Relaxed structures: In0.875Ga0.125As/AlAs0.5Sb0.5 on In0.625Al0.375As(110)

Each layer is strained to the substrate's lattice, and an alloy is one quasirandom cell.

Bulk AlAs0.5Sb0.5, strained in its (110) plane (16 Al, 8 As and 8 Sb atoms), relaxed in r2SCAN+rVV10:
32
Lattice="8.3835 0 0 0 11.856 0 0 0 8.3523" pbc="T T T"
Al 4.073 0.007 0.928
Al 0.011 5.811 0.941
Al 0.104 0.114 1.033
As 2.062 4.387 1.014
As 6.328 4.391 1.002
Al 4.19 5.699 1.034
As 2.052 10.442 0.994
Sb 6.315 10.433 1.006
Al 6.409 2.962 3.011
Al 2.089 9.011 3.004
As 0.042 1.54 3.091
Sb 4.167 1.535 3.103
Al 1.989 3.06 3.126
Sb 0.038 7.355 3.104
Sb 4.147 7.353 3.092
Al 6.285 8.89 3.134
Al 0.01 0.226 5.222
Sb 6.316 4.397 5.245
Al 4.059 5.805 5.222
As 2.048 4.375 5.257
Al 0.116 5.918 5.338
Sb 2.063 10.428 5.251
Sb 6.327 10.434 5.265
Al 4.19 0.12 5.353
As 0.03 1.545 7.342
Al 2.082 2.962 7.322
Sb 4.161 7.36 7.341
Al 6.416 8.769 7.315
As 4.156 1.556 7.356
Al 6.293 2.865 7.414
As 0.049 7.344 7.353
Al 1.983 8.89 7.421

A superlattice of the two layers (32 Al, 48 As, 4 Ga, 28 In and 16 Sb atoms), relaxed in r2SCAN:
128
Lattice="8.3835 0 0 0 11.856 0 0 0 33.9822" pbc="T T T"
In 0.005 0.017 0.982
As 2.085 4.264 1.028
As 6.305 4.275 1.048
As 2.077 10.298 1.009
As 6.308 10.291 1.035
In 4.188 11.833 1.043
In 4.19 5.798 1.122
In 0.009 5.864 1.081
As 8.38 1.341 3.246
As 4.197 7.317 3.245
As 8.382 7.357 3.24
In 2.115 8.876 3.218
In 2.117 2.846 3.263
In 6.274 2.854 3.256
In 6.272 8.89 3.269
As 4.206 1.256 3.367
As 2.099 4.392 5.394
As 6.287 4.357 5.392
In 4.211 5.914 5.44
In 8.366 5.911 5.417
As 2.197 10.347 5.395
Ga 4.211 11.747 5.442
In 8.368 11.747 5.428
As 6.193 10.27 5.524
As 4.188 1.303 7.469
In 2.117 2.89 7.534
In 6.267 2.875 7.54
As 0.005 1.385 7.57
As 4.287 7.398 7.594
As 8.285 7.424 7.562
Ga 6.269 8.843 7.56
In 2.109 8.852 7.551
As 6.286 10.204 9.617
As 2.103 4.336 9.724
As 6.278 4.308 9.735
In 4.206 5.875 9.73
In 8.366 5.883 9.714
As 2.093 10.28 9.735
In 4.21 11.775 9.716
In 8.361 11.775 9.732
As 8.372 1.339 11.939
In 2.118 2.852 11.915
In 6.269 2.863 11.924
As 4.196 7.319 11.903
As 8.378 7.345 11.899
In 2.11 8.86 11.923
In 6.271 8.874 11.885
As 4.208 1.259 12.004
As 6.285 4.345 14.072
As 2.098 4.376 14.053
In 4.204 5.903 14.089
In 8.371 5.896 14.069
As 6.192 10.269 14.131
As 2.193 10.352 14.084
Ga 4.207 11.757 14.089
In 8.367 11.764 14.147
As 4.171 1.314 16.129
In 2.115 2.937 16.23
In 6.268 2.889 16.243
As 8.301 7.398 16.226
Ga 6.275 8.819 16.15
As 0.021 1.4 16.313
As 4.271 7.367 16.27
In 2.104 8.882 16.258
Al 4.096 0.02 18.207
Al 4.209 5.883 18.229
Al 8.367 5.916 18.195
Sb 6.303 10.422 18.247
As 6.302 4.531 18.309
As 2.083 4.566 18.324
As 2.069 10.513 18.343
Al 0.085 0.11 18.376
Sb 4.17 1.625 20.332
Al 6.401 3.058 20.279
Al 2.09 9.077 20.316
As 0.037 1.636 20.357
Al 1.998 3.162 20.385
Sb 0.044 7.423 20.385
Sb 4.144 7.433 20.358
Al 6.288 8.938 20.411
Al 0.009 0.325 22.487
As 2.048 4.44 22.535
Sb 6.315 4.473 22.52
Al 4.055 5.867 22.476
Sb 2.057 10.524 22.534
Sb 6.33 10.528 22.516
Al 4.187 0.211 22.596
Al 0.119 5.984 22.611
As 0.026 1.626 24.608
As 4.157 1.629 24.615
Al 2.084 3.034 24.597
As 0.049 7.427 24.615
Sb 4.162 7.443 24.583
Al 6.418 8.857 24.574
Al 6.291 2.944 24.683
Al 1.984 8.972 24.689
Al 4.075 0.082 26.541
Al 0.098 0.185 26.635
As 2.065 4.474 26.627
As 6.325 4.475 26.615
Al 4.191 5.788 26.634
Al 0.008 5.893 26.556
As 2.051 10.52 26.613
Sb 6.312 10.498 26.643
Al 6.406 3.041 28.617
Al 2.091 9.089 28.619
As 0.043 1.628 28.668
Sb 4.166 1.612 28.715
Al 1.993 3.143 28.735
Sb 0.04 7.432 28.721
Sb 4.143 7.426 28.703
Al 6.283 8.958 28.787
Al 0.005 0.302 30.773
Sb 6.316 4.479 30.847
Al 4.061 5.868 30.828
As 2.043 4.453 30.874
Sb 2.058 10.513 30.856
Sb 6.332 10.516 30.921
Al 4.192 0.186 30.961
Al 0.106 5.996 30.956
As 0.014 1.629 32.853
As 4.175 1.63 32.947
Al 2.088 2.996 32.907
As 0.026 7.454 32.941
Sb 4.182 7.473 32.901
Al 6.291 2.927 32.993
Al 1.988 8.925 32.99
Al 6.411 8.895 33.015
